Relaxed crystal structures

Sc2Te5O13 (P-1), relaxed in r2SCAN+rVV10:
{"group": "P-1", "cell": {"a": 6.598, "b": 8.531, "c": 10.371, "alpha": 86.46, "beta": 86.27, "gamma": 74.06}, "sites": [["Sc", "2i", 0.0105, 0.2548, 0.2463], ["Sc", "2i", 0.4478, 0.9563, 0.8093], ["Te", "2i", 0.1432, 0.86, 0.0991], ["Te", "2i", 0.1648, 0.2983, 0.6374], ["Te", "2i", 0.2657, 0.8984, 0.478], ["Te", "2i", 0.2888, 0.3813, 0.9745], ["Te", "2i", 0.4545, 0.4114, 0.2992], ["O", "2i", 0.0256, 0.8543, 0.5666], ["O", "2i", 0.0471, 0.3286, 0.0509], ["O", "2i", 0.0673, 0.7721, 0.2827], ["O", "2i", 0.0785, 0.5126, 0.6962], ["O", "2i", 0.1422, 0.0022, 0.9111], ["O", "2i", 0.2301, 0.0171, 0.1844], ["O", "2i", 0.3051, 0.7309, 0.7784], ["O", "2i", 0.3192, 0.2444, 0.2915], ["O", "2i", 0.3367, 0.0072, 0.6148], ["O", "2i", 0.3543, 0.2178, 0.7703], ["O", "2i", 0.3504, 0.4932, 0.1171], ["O", "2i", 0.449, 0.6854, 0.5193], ["O", "2i", 0.4794, 0.1763, 0.0152]]}

Sc2Se5O13 (P-1), relaxed in r2SCAN+rVV10:
{"group": "P-1", "cell": {"a": 6.5, "b": 8.195, "c": 10.257, "alpha": 89.05, "beta": 87.12, "gamma": 75.34}, "sites": [["Sc", "2i", -0.0046, 0.2445, 0.2426], ["Sc", "2i", 0.4467, 0.9703, 0.8128], ["Se", "2i", 0.1117, 0.8566, 0.1325], ["Se", "2i", 0.1686, 0.3081, 0.6475], ["Se", "2i", 0.2817, 0.8777, 0.5023], ["Se", "2i", 0.2897, 0.3692, 0.9961], ["Se", "2i", 0.4442, 0.4001, 0.2959], ["O", "2i", 0.0531, 0.8461, 0.5738], ["O", "2i", 0.0591, 0.3232, 0.0534], ["O", "2i", 0.069, 0.7572, 0.2851], ["O", "2i", 0.0857, 0.5125, 0.6822], ["O", "2i", 0.1246, -0.0017, 0.878], ["O", "2i", 0.2352, -0.0062, 0.1973], ["O", "2i", 0.3306, 0.7195, 0.7795], ["O", "2i", 0.3092, 0.2476, 0.2881], ["O", "2i", 0.3553, -0.0051, 0.6178], ["O", "2i", 0.3412, 0.2377, 0.7653], ["O", "2i", 0.3452, 0.4883, 0.123], ["O", "2i", 0.4585, 0.6811, 0.5249], ["O", "2i", 0.4616, 0.1722, 0.0125]]}

Sc2Se5O13 (P-1), relaxed in r2SCAN:
{"group": "P-1", "cell": {"a": 6.528, "b": 8.292, "c": 10.596, "alpha": 87.82, "beta": 87.16, "gamma": 75.33}, "sites": [["Sc", "2i", -0.004, 0.2462, 0.2413], ["Sc", "2i", 0.4426, 0.9614, 0.8061], ["Se", "2i", 0.1138, 0.8639, 0.1385], ["Se", "2i", 0.1666, 0.3096, 0.6583], ["Se", "2i", 0.2806, 0.8766, 0.5094], ["Se", "2i", 0.2926, 0.3666, 1.0028], ["Se", "2i", 0.4437, 0.3996, 0.2921], ["O", "2i", 0.053, 0.8457, 0.5793], ["O", "2i", 0.0632, 0.3203, 0.0574], ["O", "2i", 0.0713, 0.7598, 0.2862], ["O", "2i", 0.0861, 0.5091, 0.6961], ["O", "2i", 0.1192, -0.0098, 0.8716], ["O", "2i", 0.2423, -0.0062, 0.2006], ["O", "2i", 0.331, 0.7187, 0.7778], ["O", "2i", 0.3086, 0.2491, 0.2873], ["O", "2i", 0.3541, -0.0054, 0.6181], ["O", "2i", 0.3342, 0.2289, 0.7732], ["O", "2i", 0.3439, 0.4877, 0.1238], ["O", "2i", 0.4571, 0.6828, 0.5337], ["O", "2i", 0.4673, 0.1763, 0.0241]]}

Sc2S5O13 (P-1), relaxed in r2SCAN+rVV10:
{"group": "P-1", "cell": {"a": 6.395, "b": 8.009, "c": 10.336, "alpha": 91.91, "beta": 89.41, "gamma": 76.41}, "sites": [["Sc", "2i", -0.0056, 0.2233, 0.2371], ["Sc", "2i", 0.4471, 0.9857, 0.8306], ["S", "2i", 0.1109, 0.8499, 0.1466], ["S", "2i", 0.1801, 0.3264, 0.6542], ["S", "2i", 0.2803, 0.8743, 0.5211], ["S", "2i", 0.2622, 0.355, 1.0033], ["S", "2i", 0.4596, 0.3717, 0.3071], ["O", "2i", 0.071, 0.8444, 0.5725], ["O", "2i", 0.0593, 0.3132, 0.068], ["O", "2i", 0.0838, 0.7301, 0.2526], ["O", "2i", 0.0999, 0.5131, 0.6711], ["O", "2i", 0.1098, 0.0117, 0.8552], ["O", "2i", 0.2397, -0.0241, 0.2089], ["O", "2i", 0.3466, 0.7289, 0.7762], ["O", "2i", 0.3084, 0.2509, 0.2905], ["O", "2i", 0.3618, -0.0136, 0.6165], ["O", "2i", 0.3517, 0.2599, 0.7453], ["O", "2i", 0.3469, 0.4645, 0.0954], ["O", "2i", 0.4509, 0.6746, 0.5461], ["O", "2i", 0.4252, 0.1596, 0.0045]]}

Y2Se5O13 (P-1), relaxed in r2SCAN+rVV10:
{"group": "P-1", "cell": {"a": 6.863, "b": 8.304, "c": 10.464, "alpha": 90.51, "beta": 87.45, "gamma": 76.06}, "sites": [["Y", "2i", -0.0055, 0.2346, 0.2395], ["Y", "2i", 0.4435, 0.9849, 0.8204], ["Se", "2i", 0.1061, 0.8461, 0.1357], ["Se", "2i", 0.1564, 0.3113, 0.6439], ["Se", "2i", 0.2905, 0.8747, 0.5016], ["Se", "2i", 0.2895, 0.374, 0.9961], ["Se", "2i", 0.4461, 0.3883, 0.3015], ["O", "2i", 0.0733, 0.8421, 0.5648], ["O", "2i", 0.0718, 0.3235, 0.0455], ["O", "2i", 0.0666, 0.755, 0.2842], ["O", "2i", 0.0711, 0.5133, 0.6705], ["O", "2i", 0.1099, 0.0021, 0.8716], ["O", "2i", 0.2377, -0.0252, 0.1969], ["O", "2i", 0.3414, 0.7211, 0.7779], ["O", "2i", 0.3145, 0.2399, 0.2891], ["O", "2i", 0.3517, -0.0015, 0.6133], ["O", "2i", 0.3194, 0.2568, 0.7591], ["O", "2i", 0.3463, 0.4795, 0.1254], ["O", "2i", 0.4622, 0.6827, 0.5292], ["O", "2i", 0.4484, 0.1746, 0.0013]]}

Tm2Te5O13 (P-1), relaxed in r2SCAN+rVV10:
{"group": "P-1", "cell": {"a": 6.841, "b": 8.54, "c": 10.423, "alpha": 88.52, "beta": 86.6, "gamma": 74.87}, "sites": [["Tm", "2i", 0.0011, 0.2631, 0.2625], ["Tm", "2i", 0.4484, 0.4698, 0.3195], ["Te", "2i", 0.1272, 0.3481, 0.6048], ["Te", "2i", 0.1579, 0.8053, 0.1358], ["Te", "2i", 0.2724, 0.3962, 0.981], ["Te", "2i", 0.2915, 0.8803, 0.4704], ["Te", "2i", 0.4357, 0.9051, 0.8029], ["O", "2i", 0.0421, 0.3511, 0.065], ["O", "2i", 0.0579, 0.82, 0.5354], ["O", "2i", 0.0638, 0.2682, 0.7803], ["O", "2i", 0.0649, 0.0179, 0.1939], ["O", "2i", 0.1261, 0.4915, 0.3962], ["O", "2i", 0.2347, 0.4993, 0.6841], ["O", "2i", 0.3119, 0.7351, 0.7901], ["O", "2i", 0.3288, 0.2259, 0.2783], ["O", "2i", 0.3357, 0.7379, 0.2692], ["O", "2i", 0.337, 0.5132, 0.1156], ["O", "2i", 0.3442, 0.9851, 0.6232], ["O", "2i", 0.4592, 0.1919, 0.0172], ["O", "2i", 0.4675, 0.6715, 0.4984]]}

Tl2Te5O13 (P-1), relaxed in r2SCAN+rVV10:
{"group": "P-1", "cell": {"a": 6.837, "b": 8.73, "c": 10.467, "alpha": 86.28, "beta": 85.63, "gamma": 73.46}, "sites": [["Tl", "2i", -0.0025, 0.2451, 0.2552], ["Tl", "2i", 0.4516, 0.4729, 0.3166], ["Te", "2i", 0.1315, 0.3564, 0.6012], ["Te", "2i", 0.1544, 0.7964, 0.1299], ["Te", "2i", 0.2685, 0.3992, 0.9795], ["Te", "2i", 0.2881, 0.883, 0.4731], ["Te", "2i", 0.4388, 0.9059, 0.8008], ["O", "2i", 0.0306, 0.3554, 0.0595], ["O", "2i", 0.0493, 0.8292, 0.5378], ["O", "2i", 0.0584, 0.2812, 0.7816], ["O", "2i", 0.0395, 0.0087, 0.1748], ["O", "2i", 0.1372, 0.4982, 0.4131], ["O", "2i", 0.22, 0.51, 0.6812], ["O", "2i", 0.3263, 0.732, 0.7965], ["O", "2i", 0.3203, 0.2123, 0.2868], ["O", "2i", 0.3391, 0.7373, 0.2637], ["O", "2i", 0.3271, 0.5137, 0.1113], ["O", "2i", 0.3352, 0.9841, 0.6205], ["O", "2i", 0.4485, 0.1931, 0.024], ["O", "2i", 0.4757, 0.6781, 0.5016]]}

In2Te5O13 (P-1), relaxed in r2SCAN+rVV10:
{"group": "P-1", "cell": {"a": 6.656, "b": 8.61, "c": 10.445, "alpha": 86.16, "beta": 86.08, "gamma": 74.3}, "sites": [["In", "2i", 0.0105, 0.2531, 0.2461], ["In", "2i", 0.4495, 0.9595, 0.8099], ["Te", "2i", 0.1381, 0.8593, 0.1005], ["Te", "2i", 0.1698, 0.2973, 0.6356], ["Te", "2i", 0.2646, 0.8989, 0.4785], ["Te", "2i", 0.29, 0.3798, 0.9753], ["Te", "2i", 0.4577, 0.4092, 0.299], ["O", "2i", 0.0228, 0.8565, 0.5641], ["O", "2i", 0.0458, 0.3293, 0.0475], ["O", "2i", 0.0587, 0.773, 0.2802], ["O", "2i", 0.0917, 0.5086, 0.6907], ["O", "2i", 0.1414, 0.0033, 0.9141], ["O", "2i", 0.2224, 0.0165, 0.1851], ["O", "2i", 0.3084, 0.7314, 0.7823], ["O", "2i", 0.3214, 0.2431, 0.2965], ["O", "2i", 0.3344, 0.01, 0.6115], ["O", "2i", 0.3612, 0.2199, 0.7666], ["O", "2i", 0.3486, 0.4879, 0.1181], ["O", "2i", 0.4426, 0.6879, 0.5227], ["O", "2i", 0.4773, 0.1751, 0.0111]]}
